Relaxed structures from a DFT study of Ta(NH)F4 adsorbed on N-terminated ε-TaN(10-11)

They can include metastable forms and reference structures, such as a clean host or a free molecule. Learned potentials proposed many of the starting structures, and made any amorphous part.

A slab (F4HN49Ta49), relaxed in rev-vdW-DF2 with the first 56 atoms held:
103
Lattice="10.7408 0 0 0 10.4199 0 0 0 25" pbc="T T F"
N 3.712 1.023 6
N 9.083 3.628 6
N 3.712 6.233 6
N 9.083 8.838 6
Ta 5.541 0 6.553
Ta 0.17 2.605 6.553
Ta 5.541 5.21 6.553
Ta 0.17 7.815 6.553
Ta 2.224 0 6.961
N 7.594 0.559 6.961
Ta 7.594 2.605 6.961
N 2.224 3.164 6.961
Ta 2.224 5.21 6.961
N 7.594 5.769 6.961
Ta 7.594 7.815 6.961
N 2.224 8.374 6.961
Ta 9.648 0 7.369
Ta 4.277 2.605 7.369
Ta 9.648 5.21 7.369
Ta 4.277 7.815 7.369
N 0.735 1.023 7.922
N 6.106 3.628 7.922
N 0.735 6.233 7.922
N 6.106 8.838 7.922
N 5.292 1.023 8.447
N 10.662 3.628 8.447
N 5.292 6.233 8.447
N 10.662 8.838 8.447
Ta 7.12 0 9
Ta 1.75 2.605 9
Ta 7.12 5.21 9
Ta 1.75 7.815 9
Ta 3.803 0 9.408
N 9.174 0.559 9.408
Ta 9.174 2.605 9.408
N 3.803 3.164 9.408
Ta 3.803 5.21 9.408
N 9.174 5.769 9.408
Ta 9.174 7.815 9.408
N 3.803 8.374 9.408
Ta 0.486 0 9.816
Ta 5.857 2.605 9.816
Ta 0.486 5.21 9.816
Ta 5.857 7.815 9.816
N 2.315 1.023 10.369
N 7.685 3.628 10.369
N 2.315 6.233 10.369
N 7.685 8.838 10.369
N 6.872 1.023 10.894
N 1.501 3.628 10.894
N 6.872 6.233 10.894
N 1.501 8.838 10.894
Ta 8.7 0 11.447
Ta 3.33 2.605 11.447
Ta 8.7 5.21 11.447
Ta 3.33 7.815 11.447
Ta 5.394 5.194 11.848
N 0.014 5.766 11.847
Ta 5.386 10.413 11.844
N 0.001 0.553 11.853
Ta 0.022 2.59 11.856
N 5.389 3.152 11.86
Ta 0.022 7.808 11.857
N 5.376 8.374 11.853
Ta 7.441 2.602 12.278
Ta 2.075 5.213 12.254
Ta 7.433 7.819 12.257
Ta 2.056 10.413 12.272
N 3.903 1.017 12.798
N 9.272 3.628 12.786
N 3.909 6.228 12.783
N 9.279 8.839 12.812
N 3.06 3.618 13.318
N 8.415 6.213 13.329
N 8.397 0.988 13.428
N 3.031 8.804 13.353
Ta 10.344 0.008 13.93
Ta 4.992 2.609 13.94
Ta 10.357 5.214 13.914
Ta 4.959 7.832 13.925
Ta 1.535 2.621 14.235
N 1.626 0.593 14.322
N 7.002 3.216 14.325
Ta 6.857 5.224 14.264
N 1.642 5.805 14.301
Ta 1.485 7.799 14.284
N 6.973 8.37 14.281
Ta 6.886 10.366 14.391
Ta 3.722 0.049 14.609
Ta 9.058 2.68 14.638
Ta 3.721 5.251 14.593
Ta 9.048 7.78 14.607
N 0.06 3.61 15.113
N 5.327 0.994 15.178
N 5.364 6.19 15.154
N 0.023 8.79 15.303
N 9.872 1.123 15.829
H 10.705 1.516 16.297
F 7.587 10.402 16.401
F 8.637 7.95 16.633
Ta 9.615 9.78 16.78
F 0.56 10.094 17.59
F 8.932 9.75 18.549

A slab (F4HN49Ta49), relaxed in rev-vdW-DF2 with the first 56 atoms held:
103
Lattice="10.7408 0 0 0 10.4199 0 0 0 25" pbc="T T F"
N 3.712 1.023 6
N 9.083 3.628 6
N 3.712 6.233 6
N 9.083 8.838 6
Ta 5.541 0 6.553
Ta 0.17 2.605 6.553
Ta 5.541 5.21 6.553
Ta 0.17 7.815 6.553
Ta 2.224 0 6.961
N 7.594 0.559 6.961
Ta 7.594 2.605 6.961
N 2.224 3.164 6.961
Ta 2.224 5.21 6.961
N 7.594 5.769 6.961
Ta 7.594 7.815 6.961
N 2.224 8.374 6.961
Ta 9.648 0 7.369
Ta 4.277 2.605 7.369
Ta 9.648 5.21 7.369
Ta 4.277 7.815 7.369
N 0.735 1.023 7.922
N 6.106 3.628 7.922
N 0.735 6.233 7.922
N 6.106 8.838 7.922
N 5.292 1.023 8.447
N 10.662 3.628 8.447
N 5.292 6.233 8.447
N 10.662 8.838 8.447
Ta 7.12 0 9
Ta 1.75 2.605 9
Ta 7.12 5.21 9
Ta 1.75 7.815 9
Ta 3.803 0 9.408
N 9.174 0.559 9.408
Ta 9.174 2.605 9.408
N 3.803 3.164 9.408
Ta 3.803 5.21 9.408
N 9.174 5.769 9.408
Ta 9.174 7.815 9.408
N 3.803 8.374 9.408
Ta 0.486 0 9.816
Ta 5.857 2.605 9.816
Ta 0.486 5.21 9.816
Ta 5.857 7.815 9.816
N 2.315 1.023 10.369
N 7.685 3.628 10.369
N 2.315 6.233 10.369
N 7.685 8.838 10.369
N 6.872 1.023 10.894
N 1.501 3.628 10.894
N 6.872 6.233 10.894
N 1.501 8.838 10.894
Ta 8.7 0 11.447
Ta 3.33 2.605 11.447
Ta 8.7 5.21 11.447
Ta 3.33 7.815 11.447
N 0.013 0.566 11.84
N 0.012 5.766 11.842
Ta 0.026 7.803 11.846
N 5.375 8.358 11.84
Ta 5.387 10.402 11.849
Ta 0.026 2.601 11.865
N 5.387 3.153 11.859
Ta 5.396 5.19 11.851
Ta 7.448 2.617 12.274
Ta 2.072 5.214 12.266
Ta 7.432 7.803 12.253
Ta 2.065 10.407 12.297
N 3.903 1.018 12.809
N 9.274 3.623 12.803
N 3.909 6.225 12.787
N 9.263 8.836 12.775
N 3.032 3.602 13.331
N 8.428 6.221 13.326
N 8.392 1.011 13.367
N 3.056 8.792 13.427
Ta 10.252 0.017 13.866
Ta 5.001 2.624 13.932
Ta 10.347 5.225 13.915
Ta 4.999 7.809 13.91
Ta 6.852 10.364 14.22
N 1.6 0.554 14.329
N 7.025 3.218 14.325
Ta 6.883 5.223 14.269
N 1.653 5.775 14.325
N 7.01 8.347 14.324
Ta 1.549 2.655 14.365
Ta 1.511 7.755 14.352
Ta 3.746 5.222 14.591
Ta 9.088 7.855 14.57
Ta 3.782 0.03 14.687
Ta 9.092 2.649 14.675
N 5.446 0.991 15.132
N 0.005 3.66 15.127
N 5.378 6.189 15.158
N 10.697 8.879 15.275
N 9.887 0.979 15.824
H 9.101 0.463 16.251
F 2.124 8.372 16.261
Ta 0.958 10.374 16.285
F 1.472 1.93 16.483
F 3.099 0.109 16.612
F 0.566 10.009 18.099

A slab (F4HN49Ta49), relaxed in rev-vdW-DF2 with the first 56 atoms held:
103
Lattice="10.7408 0 0 0 10.4199 0 0 0 25" pbc="T T F"
N 3.712 1.023 6
N 9.083 3.628 6
N 3.712 6.233 6
N 9.083 8.838 6
Ta 5.541 0 6.553
Ta 0.17 2.605 6.553
Ta 5.541 5.21 6.553
Ta 0.17 7.815 6.553
Ta 2.224 0 6.961
N 7.594 0.559 6.961
Ta 7.594 2.605 6.961
N 2.224 3.164 6.961
Ta 2.224 5.21 6.961
N 7.594 5.769 6.961
Ta 7.594 7.815 6.961
N 2.224 8.374 6.961
Ta 9.648 0 7.369
Ta 4.277 2.605 7.369
Ta 9.648 5.21 7.369
Ta 4.277 7.815 7.369
N 0.735 1.023 7.922
N 6.106 3.628 7.922
N 0.735 6.233 7.922
N 6.106 8.838 7.922
N 5.292 1.023 8.447
N 10.662 3.628 8.447
N 5.292 6.233 8.447
N 10.662 8.838 8.447
Ta 7.12 0 9
Ta 1.75 2.605 9
Ta 7.12 5.21 9
Ta 1.75 7.815 9
Ta 3.803 0 9.408
N 9.174 0.559 9.408
Ta 9.174 2.605 9.408
N 3.803 3.164 9.408
Ta 3.803 5.21 9.408
N 9.174 5.769 9.408
Ta 9.174 7.815 9.408
N 3.803 8.374 9.408
Ta 0.486 0 9.816
Ta 5.857 2.605 9.816
Ta 0.486 5.21 9.816
Ta 5.857 7.815 9.816
N 2.315 1.023 10.369
N 7.685 3.628 10.369
N 2.315 6.233 10.369
N 7.685 8.838 10.369
N 6.872 1.023 10.894
N 1.501 3.628 10.894
N 6.872 6.233 10.894
N 1.501 8.838 10.894
Ta 8.7 0 11.447
Ta 3.33 2.605 11.447
Ta 8.7 5.21 11.447
Ta 3.33 7.815 11.447
N 0.013 0.568 11.844
N 0.011 5.767 11.84
Ta 0.019 7.807 11.838
N 5.379 8.364 11.838
Ta 0.025 2.603 11.862
N 5.385 3.151 11.861
Ta 5.398 5.19 11.851
Ta 5.384 10.406 11.853
Ta 7.443 2.616 12.27
Ta 2.076 5.215 12.259
Ta 7.438 7.807 12.258
Ta 2.058 10.405 12.305
N 3.893 1.016 12.814
N 9.271 3.626 12.794
N 3.916 6.228 12.786
N 9.267 8.841 12.774
N 3.039 3.602 13.32
N 8.431 6.222 13.336
N 8.39 1.017 13.367
N 3.058 8.776 13.457
Ta 10.256 0.022 13.87
Ta 4.987 2.626 13.935
Ta 10.348 5.233 13.91
Ta 5.021 7.813 13.898
Ta 6.848 10.374 14.226
N 1.587 0.574 14.34
N 7.014 3.221 14.323
Ta 6.879 5.226 14.267
N 1.67 5.742 14.307
N 7.029 8.361 14.322
Ta 1.545 2.672 14.355
Ta 1.516 7.732 14.389
Ta 3.747 5.213 14.587
Ta 9.132 7.862 14.574
Ta 3.768 0.021 14.695
Ta 9.075 2.667 14.663
N 5.427 0.983 15.143
N 0 3.664 15.124
N 5.369 6.202 15.157
N 0.006 8.899 15.33
N 9.849 1.025 15.835
F 2.358 7.723 16.172
Ta 0.875 0.055 16.305
H 9.062 0.499 16.252
F 1.534 1.968 16.519
F 3.006 10.289 16.6
F 0.563 9.858 18.062

A slab (F4HN49Ta49), relaxed in rev-vdW-DF2 with the first 56 atoms held:
103
Lattice="10.7408 0 0 0 10.4199 0 0 0 25" pbc="T T F"
N 3.712 1.023 6
N 9.083 3.628 6
N 3.712 6.233 6
N 9.083 8.838 6
Ta 5.541 0 6.553
Ta 0.17 2.605 6.553
Ta 5.541 5.21 6.553
Ta 0.17 7.815 6.553
Ta 2.224 0 6.961
N 7.594 0.559 6.961
Ta 7.594 2.605 6.961
N 2.224 3.164 6.961
Ta 2.224 5.21 6.961
N 7.594 5.769 6.961
Ta 7.594 7.815 6.961
N 2.224 8.374 6.961
Ta 9.648 0 7.369
Ta 4.277 2.605 7.369
Ta 9.648 5.21 7.369
Ta 4.277 7.815 7.369
N 0.735 1.023 7.922
N 6.106 3.628 7.922
N 0.735 6.233 7.922
N 6.106 8.838 7.922
N 5.292 1.023 8.447
N 10.662 3.628 8.447
N 5.292 6.233 8.447
N 10.662 8.838 8.447
Ta 7.12 0 9
Ta 1.75 2.605 9
Ta 7.12 5.21 9
Ta 1.75 7.815 9
Ta 3.803 0 9.408
N 9.174 0.559 9.408
Ta 9.174 2.605 9.408
N 3.803 3.164 9.408
Ta 3.803 5.21 9.408
N 9.174 5.769 9.408
Ta 9.174 7.815 9.408
N 3.803 8.374 9.408
Ta 0.486 0 9.816
Ta 5.857 2.605 9.816
Ta 0.486 5.21 9.816
Ta 5.857 7.815 9.816
N 2.315 1.023 10.369
N 7.685 3.628 10.369
N 2.315 6.233 10.369
N 7.685 8.838 10.369
N 6.872 1.023 10.894
N 1.501 3.628 10.894
N 6.872 6.233 10.894
N 1.501 8.838 10.894
Ta 8.7 0 11.447
Ta 3.33 2.605 11.447
Ta 8.7 5.21 11.447
Ta 3.33 7.815 11.447
N 0.008 0.569 11.843
Ta 5.397 5.188 11.848
N 0.017 5.763 11.847
N 5.377 8.362 11.845
Ta 0.023 2.603 11.864
N 5.386 3.149 11.864
Ta 0.028 7.806 11.853
Ta 5.384 10.405 11.851
Ta 7.446 2.614 12.274
Ta 2.075 5.205 12.264
Ta 7.434 7.806 12.26
Ta 2.058 10.411 12.293
N 3.893 1.018 12.814
N 9.272 3.627 12.805
N 3.913 6.222 12.786
N 9.269 8.833 12.785
N 3.033 3.595 13.343
N 8.429 6.226 13.331
N 8.389 1.003 13.363
N 3.055 8.803 13.363
Ta 10.261 0.012 13.877
Ta 5 2.606 13.935
Ta 10.353 5.233 13.915
Ta 4.983 7.811 13.92
Ta 6.836 10.371 14.224
N 7.02 3.213 14.323
Ta 6.88 5.221 14.269
N 1.659 5.79 14.316
Ta 1.508 7.788 14.267
N 7.009 8.36 14.329
N 1.579 0.54 14.351
Ta 1.547 2.636 14.371
Ta 3.732 5.242 14.598
Ta 9.101 7.85 14.59
Ta 9.091 2.647 14.675
Ta 3.736 10.405 14.684
N 5.412 0.967 15.136
N 0.002 3.659 15.117
N 5.38 6.18 15.157
N 0.024 8.87 15.239
N 9.865 0.98 15.768
H 9.104 0.56 16.324
F 1.571 1.961 16.413
Ta 0.95 10.36 16.419
F 3.09 0.041 16.622
F 1.403 8.748 17.371
F 0.292 0.429 18.127

A slab (F4HN49Ta49), relaxed in rev-vdW-DF2 with the first 56 atoms held:
103
Lattice="10.7408 0 0 0 10.4199 0 0 0 25" pbc="T T F"
N 3.712 1.023 6
N 9.083 3.628 6
N 3.712 6.233 6
N 9.083 8.838 6
Ta 5.541 0 6.553
Ta 0.17 2.605 6.553
Ta 5.541 5.21 6.553
Ta 0.17 7.815 6.553
Ta 2.224 0 6.961
N 7.594 0.559 6.961
Ta 7.594 2.605 6.961
N 2.224 3.164 6.961
Ta 2.224 5.21 6.961
N 7.594 5.769 6.961
Ta 7.594 7.815 6.961
N 2.224 8.374 6.961
Ta 9.648 0 7.369
Ta 4.277 2.605 7.369
Ta 9.648 5.21 7.369
Ta 4.277 7.815 7.369
N 0.735 1.023 7.922
N 6.106 3.628 7.922
N 0.735 6.233 7.922
N 6.106 8.838 7.922
N 5.292 1.023 8.447
N 10.662 3.628 8.447
N 5.292 6.233 8.447
N 10.662 8.838 8.447
Ta 7.12 0 9
Ta 1.75 2.605 9
Ta 7.12 5.21 9
Ta 1.75 7.815 9
Ta 3.803 0 9.408
N 9.174 0.559 9.408
Ta 9.174 2.605 9.408
N 3.803 3.164 9.408
Ta 3.803 5.21 9.408
N 9.174 5.769 9.408
Ta 9.174 7.815 9.408
N 3.803 8.374 9.408
Ta 0.486 0 9.816
Ta 5.857 2.605 9.816
Ta 0.486 5.21 9.816
Ta 5.857 7.815 9.816
N 2.315 1.023 10.369
N 7.685 3.628 10.369
N 2.315 6.233 10.369
N 7.685 8.838 10.369
N 6.872 1.023 10.894
N 1.501 3.628 10.894
N 6.872 6.233 10.894
N 1.501 8.838 10.894
Ta 8.7 0 11.447
Ta 3.33 2.605 11.447
Ta 8.7 5.21 11.447
Ta 3.33 7.815 11.447
Ta 0.025 7.797 11.849
N 5.382 8.372 11.848
N 0.007 0.55 11.854
Ta 0.019 2.591 11.853
N 5.371 3.158 11.858
Ta 5.39 5.196 11.86
N 0.017 5.756 11.861
Ta 5.392 10.413 11.86
Ta 2.066 0.001 12.257
Ta 7.425 2.599 12.271
Ta 2.075 5.212 12.275
Ta 7.442 7.817 12.256
N 3.904 1.027 12.815
N 9.272 3.624 12.799
N 3.897 6.236 12.79
N 9.276 8.83 12.787
N 8.406 0.994 13.345
N 8.424 6.221 13.322
N 3.03 3.6 13.398
N 3.048 8.823 13.352
Ta 10.328 0.01 13.926
Ta 4.958 2.612 13.944
Ta 10.355 5.222 13.937
Ta 4.985 7.811 13.913
Ta 6.901 5.219 14.244
N 1.591 0.565 14.275
Ta 1.474 2.569 14.27
N 6.99 3.192 14.318
N 1.628 5.811 14.322
Ta 1.484 7.816 14.262
N 7.007 8.399 14.303
Ta 6.879 10.391 14.271
Ta 9.086 2.651 14.608
Ta 3.688 5.254 14.648
Ta 9.093 7.848 14.596
Ta 3.655 10.411 14.637
N 5.42 6.21 15.11
N 10.738 3.571 15.158
N 10.737 8.79 15.15
N 5.422 0.97 15.291
N 4.482 3.683 15.796
H 5.284 4.149 16.25
F 3.297 0.095 16.608
Ta 4.58 1.848 16.949
F 6.088 2.825 17.583
F 2.931 2.395 17.7
F 5.103 0.662 18.331
